Relaxed surfaces of SrSi4Al4K2 (I4/mmm)

Miller indices refer to the conventional cell with roughly a = 4.2 Å, c = 27.5 Å. A slab's termination, or an adsorbate's site, needn't be the most stable one. Unless it was free, the lattice is the bulk crystal's, which may come from another functional.

A (001) slab (4 Al, 2 K, 4 Si and 1 Sr atoms), relaxed in r2SCAN+rVV10:
11
Lattice="4.3348 0 0 0 4.3348 0 0 0 26.4372" pbc="T T F"
K 0 0 7.687
Si 2.167 2.167 9.219
Al 2.167 0 10.559
Al 0 2.167 10.559
Si 0 0 11.961
Sr 2.167 2.167 13.219
Si 0 0 14.477
Al 2.167 0 15.878
Al 0 2.167 15.878
Si 2.167 2.167 17.219
K 0 0 18.75

A (105) slab (16 Al, 8 K, 16 Si and 4 Sr atoms), relaxed in r2SCAN+rVV10:
44
Lattice="4.3348 0 0 -2.1674 17.0918 0 0 0 29.1608" pbc="T T F"
K 0 6.331 7.731
Al 0 16.132 8.331
Si 0 13.669 8.828
Si 0 0.126 8.883
Sr 2.167 11.473 9.527
Al 2.167 8.227 9.552
Al 2.167 14.837 9.715
Si 2.167 5.781 10.362
Si 0 9.315 10.472
K 0 3.21 10.653
Al 0 6.838 11.213
Al 0 13.633 11.367
K 2.167 0.036 11.48
Si 0 11.12 12.135
Si 2.167 14.649 12.333
Al 2.167 5.413 12.85
Sr 2.167 8.844 12.964
Al 2.167 12.245 13.017
Si 2.167 3.008 13.578
Si 0 6.531 13.777
K 0 0.531 14.35
Al 0 4.017 14.442
Al 0 10.928 14.718
K 0 14.414 14.811
Si 0 8.413 15.384
Si 2.167 11.937 15.583
Al 2.167 2.7 16.144
Sr 2.167 6.101 16.197
Al 2.167 9.531 16.311
Si 2.167 0.295 16.828
Si 0 3.824 17.026
K 2.167 14.908 17.68
Al 0 1.312 17.794
Al 0 8.106 17.948
K 0 11.735 18.508
Si 0 5.629 18.689
Si 2.167 9.164 18.799
Al 2.167 0.108 19.445
Sr 2.167 3.471 19.633
Al 2.167 6.718 19.608
Si 0 1.276 20.333
Si 0 14.819 20.278
Al 2.167 15.904 20.83
K 0 8.614 21.43
